Hexagonal CsBa2AsBr2 from first principles

The formula and the starting structure were drawn at random, so another structure may well be more stable.

Method
Our DFT code relaxed the cell in PBE, with our DFT code's soft PAW datasets, plane waves to 420 eV, Gaussian smearing of 0.02 eV. That geometry also served for the hybrid HSE06 (PySCF). A copy was also relaxed with the machine-learned potential PET-OMAD-S+D3(BJ) and r2SCAN (our DFT code).

Computing times, on virtual CPUs of a shared Intel Xeon (Granite Rapids) server
Method | k-points | One run
PBE (our DFT code) | 6×6×2 | 17 s on 1 CPU
r2SCAN (our DFT code) | 6×6×2 | 23 s on 1 CPU
HSE06 (PySCF) | 3×3×1 | not given
PET-OMAD-S+D3(BJ) | n/a | under 1 s on 1 CPU
One run is the wall time to compute the 6-atom cell from scratch, at fixed geometry with those k-points, plus any analysis of its bands, orbitals and charges, which differs between methods.

The formation energy's elemental references include the Br2 molecule.

Structure
{"space_group": "P-6m2 (No. 187)", "abc_angstrom": [4.719, 4.719, 13.112], "angles": [90, 90, 120], "sites": [["As", "1e", 0.6667, 0.3333, 0], ["Br", "2h", 0.3333, 0.6667, 0.3177], ["Cs", "1b", 0, 0, 0.5], ["Ba", "2g", 0, 0, 0.1396]]}

Cs has 6 Br at 3.62 Å.

Properties
Property | Method and value
Band gap (eV) | PBE gives 1.06, HSE06 gives 1.52, r2SCAN gives 1.36
Formation energy (eV/atom) | PBE gives −1.650, PET-OMAD-S+D3(BJ) gives −1.731, r2SCAN gives −1.910
Volume per atom (Å³) | PBE gives 42.14, PET-OMAD-S+D3(BJ) gives 37.75, r2SCAN gives 41.43
Mean static permittivity | r2SCAN gives 10.6
Bulk modulus (GPa) | PBE gives 20, PET-OMAD-S+D3(BJ) gives 24, r2SCAN gives 22
Harmonic-mean electron mass (m_e) | PBE gives 0.298, r2SCAN gives 0.354
Mean electronic permittivity | r2SCAN gives 4.37

In PBE the gap is direct; the valence edge is mainly As p and Ba d.

Stability
At 0 K, PBE finds no imaginary vibration at the zone centre.